Relaxed point defects in Sb2NiLu2 (R3m)

Each is one defect in a periodic cell, named by the atoms that it adds and removes. Nearby atoms may have rearranged, and its site needn't be the most stable one. Unless it was free, the lattice is the bulk crystal's, which may come from another functional.

One interstitial H atom (HLu16Ni8Sb16), relaxed in r2SCAN with the lattice free:
41
Lattice="4.3545 7.5422 0 0 -15.0845 -0.0001 0 -25.1407 -14.337" pbc="T T T"
Sb 0.001 -32.686 -14.293
Sb 2.164 -28.906 -14.323
Sb 0.001 -25.16 -14.323
Sb 2.193 -21.364 -14.323
Lu 0.001 -35.232 -12.638
Lu 2.206 -31.412 -12.638
Lu 0.001 -27.657 -12.608
Lu 2.15 -23.87 -12.638
Ni 0.001 -32.686 -11.584
Ni 2.187 -28.92 -11.585
Ni 0.001 -25.133 -11.585
Ni 2.17 -21.377 -11.585
Sb 0.001 -30.203 -10.801
Sb 2.205 -26.385 -10.801
Sb 2.151 -18.843 -10.801
Sb 0.001 -22.629 -10.684
H 0.001 -27.657 -9.375
Lu 0.001 -25.411 -8.875
Lu 2.41 -21.238 -8.875
Lu 1.946 -13.696 -8.875
Lu 0.001 -17.601 -8.837
Sb 2.154 -23.872 -7.186
Sb 0.001 -20.144 -7.186
Sb 2.203 -16.33 -7.186
Sb 0.001 -12.573 -6.868
Lu 0.001 -22.629 -5.484
Lu 2.138 -18.835 -5.452
Lu 0.001 -15.134 -5.451
Lu 2.219 -11.292 -5.451
Ni 0.001 -20.121 -4.386
Ni 2.184 -16.341 -4.386
Ni 2.173 -8.799 -4.386
Ni 0.001 -12.573 -4.303
Sb 2.182 -13.832 -3.551
Sb 0.001 -10.055 -3.551
Sb 2.175 -6.29 -3.551
Sb 0.001 -17.601 -3.544
Lu 2.158 -8.79 -1.681
Lu 0.001 -5.054 -1.681
Lu 2.198 -1.248 -1.681
Lu 0.001 -12.573 -1.64
